Relaxed structures from a DFT study of interstitial H in amorphous In-Sn oxide (In:Sn = 9:1)

They can include metastable forms and reference structures, such as a clean host or a free molecule. Learned potentials proposed many of the starting structures, and made any amorphous part.

A periodic cell (HIn54O93Sn6, charge -1), relaxed in r2SCAN:
154
Lattice="12.5471 0 0 0 12.5471 0 0 0 12.5471" pbc="T T T"
In 4.956 4.673 0.14
Sn 10.834 4.981 0.299
O 11.581 0.124 0.423
In 3.75 1.622 0.483
O 1.978 11.316 0.571
O 1.591 1.671 0.811
O 12.374 3.787 1.004
O 7.053 4.775 1.064
O 7.88 1.706 1.16
O 11.851 6.571 1.245
O 9.333 11.219 1.242
In 5.062 11.351 1.228
O 6.424 7.851 1.293
O 9.428 7.982 1.284
In 7.907 9.511 1.406
O 3.731 9.633 1.374
Sn 1.547 9.481 1.546
O 12.079 9.738 1.45
O 4.795 3.12 1.638
In 1.197 5.954 1.615
In 12.039 1.884 1.781
O 4.299 5.888 1.864
O 9.763 4.895 2.034
In 8.098 6.349 1.976
O 4.01 0.317 2.241
Sn 11.188 11.496 2.153
O 2.182 7.704 2.274
O 6.785 11.206 2.28
In 6.898 3.133 2.376
In 4.568 7.933 2.365
In 8.264 0.221 2.529
In 11.051 8.086 2.612
O 10.321 0.771 2.812
In 2.092 12.322 2.761
O 0.133 0.182 3.025
In 3.829 4.351 3.195
O 1.6 10.365 3.351
O 1.78 5.231 3.49
O 7.975 9.132 3.458
O 12.032 2.895 3.618
O 6.601 1.447 3.667
O 10.785 10.269 3.689
O 2.921 2.619 3.91
In 10.298 4.199 3.933
O 8.259 3.569 3.99
O 7.362 6.253 3.97
O 0.063 7.98 4.073
O 4.78 9.309 4.07
In 4.584 1.172 4.236
O 10.065 6.905 4.156
In 6.646 10.507 4.352
O 5.447 4.111 4.477
In 1.964 7.183 4.496
O 8.448 12.22 4.581
In 1.166 3.693 4.842
O 2.746 12.507 4.776
In 11.63 1.142 4.867
In 0.056 10.06 4.893
In 8.339 7.849 5.024
Sn 7.232 4.773 5.347
O 5.396 11.869 5.309
In 8.034 1.608 5.391
O 11.702 4.775 5.458
O 10.039 2.34 5.572
In 3.55 10.734 5.637
In 9.731 10.875 5.63
In 11.471 6.926 5.737
In 4.307 7.814 5.735
O 11.634 11.846 5.836
O 6.329 7.692 6.021
O 7.859 9.98 5.985
O 0.651 2.085 6.073
O 2.747 4.554 6.119
O 10.964 9.06 6.09
O 1.737 9.754 6.104
O 4.505 1.669 6.301
O 8.989 5.073 6.411
O 0.936 6.865 6.412
O 6.98 3.1 6.465
In 4.63 3.727 6.522
H 6.242 6.768 6.487
In 2.424 1.058 6.606
O 5.892 5.496 6.899
O 4.783 9.588 7.024
In 10.69 3.775 7.066
O 8.588 7.809 7.134
O 7.578 0.796 7.36
In 5.588 12.487 7.404
O 3.498 11.978 7.496
O 3.273 7.409 7.594
In 1.201 8.506 7.715
In 6.905 9.116 7.653
In 2.139 5.541 7.851
O 11.034 6.8 7.877
O 9.786 11.03 7.906
O 0.899 0.2 8.095
In 10.211 8.837 8.127
O 11.082 2.084 8.251
O 2.591 2.435 8.276
O 0.348 4.453 8.336
In 8.861 6.091 8.329
In 11.7 11.756 8.54
In 0.577 2.324 8.608
In 7.02 2.758 8.553
O 5.103 3.567 8.631
O 12.092 9.588 8.621
O 6.783 11.013 8.69
In 4.099 8.846 8.919
In 8.531 12.397 8.976
O 10.249 4.574 9.095
In 5.483 5.679 9.165
O 6.009 7.89 9.198
O 7.492 4.855 9.317
O 1.064 6.914 9.348
O 2.087 9.481 9.336
In 2.337 11.675 9.256
O 5.607 0.928 9.394
Sn 11.859 5.851 9.507
O 3.419 5.465 9.585
O 9.034 7.845 9.623
In 3.958 2.232 9.838
O 8.367 1.964 9.889
O 10.431 0.176 10.041
O 4.106 10.748 10.017
In 10.448 2.523 10.218
O 0.462 11.374 10.437
In 5.895 11.613 10.579
O 0.135 2.113 10.745
In 0.067 9.286 10.701
O 2.775 0.621 10.775
O 11.49 7.438 10.821
In 2.421 6.747 10.949
O 4.032 8.049 11.054
O 7.924 12.136 11.131
O 12.167 4.857 11.224
O 5.954 5.967 11.33
O 10.635 9.836 11.335
O 6.222 3.253 11.432
In 7.837 4.633 11.463
Sn 9.67 8.049 11.528
In 6.135 8.06 11.582
O 3.418 3.207 11.658
In 0.916 0.273 11.839
In 7.228 1.506 11.776
In 3.333 9.899 11.779
In 9.936 11.696 11.795
In 1.231 3.532 11.916
O 9.695 3.467 11.924
O 7.954 9.048 11.858
O 9.261 6.094 12.012
O 1.557 8.672 12.116
O 5.566 10.161 12.104
O 5.361 0.404 12.329
O 2.204 5.38 12.479

A periodic cell (HIn54O93Sn6, charge -1), relaxed in HSE06:
154
Lattice="12.5471 0 0 0 12.5471 0 0 0 12.5471" pbc="T T T"
In 5.014 4.679 0.169
Sn 10.843 4.971 0.304
O 11.583 0.097 0.411
In 3.757 1.652 0.51
O 1.977 11.319 0.571
O 1.599 1.679 0.777
O 12.338 3.733 0.976
O 7.082 4.783 1.099
O 7.869 1.669 1.164
O 9.335 11.203 1.238
In 5.076 11.369 1.213
O 11.864 6.541 1.268
O 6.397 7.866 1.299
O 9.417 7.955 1.32
In 7.908 9.485 1.425
O 3.737 9.658 1.366
Sn 1.547 9.494 1.529
O 12.086 9.727 1.454
O 4.822 3.135 1.65
In 1.225 5.984 1.609
In 12.047 1.852 1.768
O 4.289 5.897 1.857
In 8.136 6.33 2.023
O 9.793 4.88 2.053
Sn 11.195 11.481 2.141
O 4.004 0.317 2.237
O 2.189 7.727 2.257
O 6.782 11.202 2.281
In 6.928 3.111 2.37
In 4.555 7.954 2.358
In 8.278 0.195 2.53
In 11.059 8.079 2.614
O 10.334 0.751 2.788
In 2.105 12.292 2.768
O 0.148 0.169 2.986
In 3.859 4.373 3.204
O 1.589 10.357 3.337
O 1.792 5.239 3.481
O 7.935 9.132 3.47
O 12.056 2.867 3.607
O 6.594 1.458 3.681
O 10.782 10.256 3.667
O 2.951 2.646 3.9
In 10.312 4.122 3.925
O 8.256 3.569 3.994
O 7.39 6.242 3.999
O 0.07 7.976 4.07
O 4.771 9.307 4.074
In 4.582 1.178 4.242
O 10.059 6.968 4.174
In 6.625 10.504 4.356
O 5.439 4.151 4.519
In 1.96 7.186 4.496
O 8.458 12.231 4.58
In 1.193 3.683 4.822
O 2.758 12.513 4.775
In 11.647 1.138 4.857
In 0.048 10.053 4.877
In 8.326 7.861 5.032
O 5.392 11.869 5.321
In 8.036 1.604 5.395
Sn 7.238 4.766 5.364
O 11.68 4.769 5.44
O 10.049 2.337 5.549
In 9.734 10.873 5.62
In 11.466 6.925 5.73
In 4.293 7.831 5.733
In 3.542 10.748 5.66
O 11.626 11.839 5.76
O 0.673 2.078 6.043
O 6.306 7.677 6.034
O 7.855 9.985 5.981
O 2.739 4.54 6.141
O 10.972 9.071 6.091
O 1.725 9.771 6.095
O 4.497 1.683 6.298
O 8.977 5.063 6.436
O 0.922 6.879 6.41
O 6.999 3.092 6.47
In 4.629 3.738 6.537
H 6.229 6.759 6.496
In 2.424 1.062 6.612
O 5.915 5.48 6.925
O 4.771 9.59 7.023
In 10.677 3.789 7.056
O 8.574 7.819 7.138
O 7.571 0.795 7.363
In 5.584 12.505 7.403
O 3.493 11.992 7.496
O 3.249 7.434 7.582
In 6.887 9.12 7.644
In 1.196 8.519 7.702
In 2.13 5.567 7.841
O 11.036 6.802 7.872
O 9.804 11.042 7.905
O 0.864 0.191 8.101
In 10.212 8.835 8.108
O 11.082 2.127 8.253
O 2.577 2.407 8.286
In 8.866 6.101 8.329
O 0.371 4.463 8.36
In 0.571 2.326 8.615
In 7.023 2.77 8.553
O 5.107 3.555 8.646
O 12.083 9.573 8.638
In 11.699 11.732 8.612
O 6.775 11.018 8.681
In 4.088 8.844 8.917
In 8.524 12.394 8.968
O 10.257 4.594 9.085
In 5.499 5.68 9.171
O 5.992 7.9 9.193
In 2.326 11.671 9.243
O 7.5 4.868 9.33
O 2.087 9.496 9.303
O 5.588 0.922 9.396
O 1.065 6.921 9.361
O 3.439 5.495 9.549
Sn 11.865 5.855 9.507
O 9.05 7.848 9.613
In 3.94 2.217 9.839
O 8.36 1.967 9.879
O 10.409 0.174 10.048
O 4.092 10.742 10.021
In 10.437 2.542 10.208
O 0.453 11.358 10.449
In 5.879 11.618 10.563
O 2.748 0.608 10.737
O 0.128 2.115 10.736
In 0.058 9.271 10.708
O 11.485 7.435 10.822
In 2.44 6.73 10.931
O 4.024 8.051 11.058
O 7.912 12.142 11.118
O 12.151 4.855 11.223
O 5.961 5.974 11.343
O 10.625 9.824 11.35
O 6.266 3.269 11.477
In 7.858 4.647 11.466
Sn 9.665 8.038 11.513
In 6.12 8.065 11.607
O 3.424 3.201 11.659
In 0.924 0.268 11.832
In 7.225 1.501 11.775
In 3.337 9.899 11.779
In 9.924 11.682 11.795
In 1.215 3.523 11.918
O 9.689 3.479 11.909
O 7.954 9.008 11.883
O 9.284 6.094 12.02
O 1.56 8.696 12.108
O 5.565 10.178 12.09
O 5.343 0.422 12.323
O 2.159 5.382 12.455

A periodic cell (In54O93Sn6), relaxed in r2SCAN:
153
Lattice="12.5471 0 0 0 12.5471 0 0 0 12.5471" pbc="T T T"
In 4.98 4.568 0.079
Sn 10.809 4.991 0.289
O 11.618 0.131 0.442
In 3.734 1.554 0.44
O 2.051 11.273 0.601
O 1.591 1.711 0.805
O 12.38 3.825 1.013
O 7.036 4.717 1.043
O 7.872 1.707 1.203
O 11.806 6.575 1.243
O 9.406 7.966 1.335
O 9.352 11.244 1.28
In 5.121 11.335 1.32
O 6.432 7.847 1.412
O 12.082 9.747 1.446
In 7.955 9.511 1.538
O 4.804 3.017 1.622
In 1.111 5.841 1.638
Sn 1.537 9.446 1.56
O 3.79 9.569 1.551
O 4.194 5.714 1.698
In 12.095 1.918 1.818
In 8.109 6.286 1.911
O 9.754 4.854 2.024
O 2.079 7.629 2.209
Sn 11.234 11.536 2.163
O 4.011 0.282 2.283
In 4.47 7.678 2.274
In 6.863 3.117 2.423
O 6.798 11.151 2.437
In 8.307 0.233 2.551
In 11.043 8.104 2.618
O 10.38 0.821 2.81
In 2.131 12.266 2.862
O 0.194 0.21 3.04
In 3.805 4.255 3.142
O 1.637 10.309 3.371
O 1.81 5.233 3.523
O 12.071 2.942 3.65
O 8.402 9.402 3.609
O 6.6 1.431 3.734
O 10.906 10.361 3.727
O 7.342 6.296 3.904
O 2.927 2.569 3.985
O 8.257 3.601 4.006
In 10.31 4.254 3.952
O 0.022 8.027 4.09
O 10.099 6.836 4.151
In 4.591 1.098 4.266
O 3.892 7.584 4.294
O 5.465 4.127 4.399
In 1.894 7.237 4.461
In 6.932 10.6 4.582
O 8.546 12.326 4.593
In 11.657 1.189 4.884
In 1.18 3.732 4.905
In 8.365 7.831 4.942
In 0.11 10.104 4.917
O 2.744 12.434 4.892
Sn 7.229 4.859 5.309
O 6.41 8.606 5.342
O 5.344 11.731 5.318
In 8.045 1.704 5.411
O 11.725 4.8 5.493
O 10.059 2.395 5.58
In 9.854 10.956 5.647
In 11.485 6.946 5.75
In 3.538 10.715 5.917
O 11.742 11.901 5.864
O 0.675 2.116 6.132
O 2.799 4.584 6.133
In 4.852 7.503 6.113
O 10.982 9.094 6.103
O 1.797 9.611 6.062
O 4.557 1.652 6.317
O 8.986 5.144 6.374
O 1 6.861 6.372
O 7.992 10.496 6.37
O 6.945 3.227 6.484
In 4.682 3.74 6.456
In 2.456 1.09 6.649
O 5.852 5.744 6.696
In 10.675 3.815 7.081
O 8.486 7.878 7.058
O 4.808 9.537 7.158
O 7.591 0.906 7.382
In 5.647 12.541 7.448
O 3.356 7.331 7.598
In 6.943 9.258 7.65
O 3.556 12.026 7.605
In 1.209 8.47 7.735
In 2.186 5.51 7.898
O 11.03 6.866 7.866
O 9.913 11.107 8.03
In 10.209 8.914 8.106
O 0.965 0.214 8.164
O 11.082 2.128 8.271
O 2.605 2.487 8.3
O 0.357 4.484 8.342
In 8.836 6.172 8.275
In 0.578 2.349 8.595
In 7.01 2.808 8.584
O 5.101 3.682 8.568
O 12.131 9.575 8.648
In 11.774 11.784 8.674
O 6.778 11.111 8.776
In 4.108 8.821 9.015
In 8.573 12.452 8.988
O 10.211 4.641 9.06
In 5.477 5.75 9.202
O 6.034 7.903 9.152
O 7.473 4.926 9.268
O 2.131 9.489 9.291
O 5.606 1.01 9.419
O 1.07 6.922 9.355
In 2.392 11.696 9.35
Sn 11.843 5.873 9.497
O 9.026 7.922 9.584
O 3.428 5.49 9.667
In 3.986 2.317 9.839
O 8.385 2 9.889
O 10.472 0.252 10.129
O 4.122 10.747 10.115
In 10.471 2.55 10.243
O 0.515 11.359 10.49
In 5.903 11.657 10.65
O 0.167 2.101 10.738
In 0.067 9.273 10.721
O 11.475 7.433 10.835
O 2.83 0.655 10.874
In 2.407 6.783 11
O 4.067 8.05 11.135
O 12.071 4.797 11.181
O 7.948 12.173 11.156
O 6.237 3.253 11.337
O 10.638 9.853 11.345
In 7.84 4.662 11.413
O 5.992 5.989 11.353
Sn 9.653 8.078 11.507
O 3.438 3.229 11.67
In 6.156 8.066 11.691
In 7.276 1.543 11.802
In 9.94 11.715 11.83
In 0.931 0.279 11.88
In 1.217 3.531 11.891
O 9.651 3.489 11.919
O 7.958 9.06 11.943
In 3.387 9.911 11.893
O 9.222 6.134 12.028
O 1.585 8.682 12.105
O 5.581 10.166 12.188
O 5.42 0.391 12.394
O 2.063 5.382 12.441
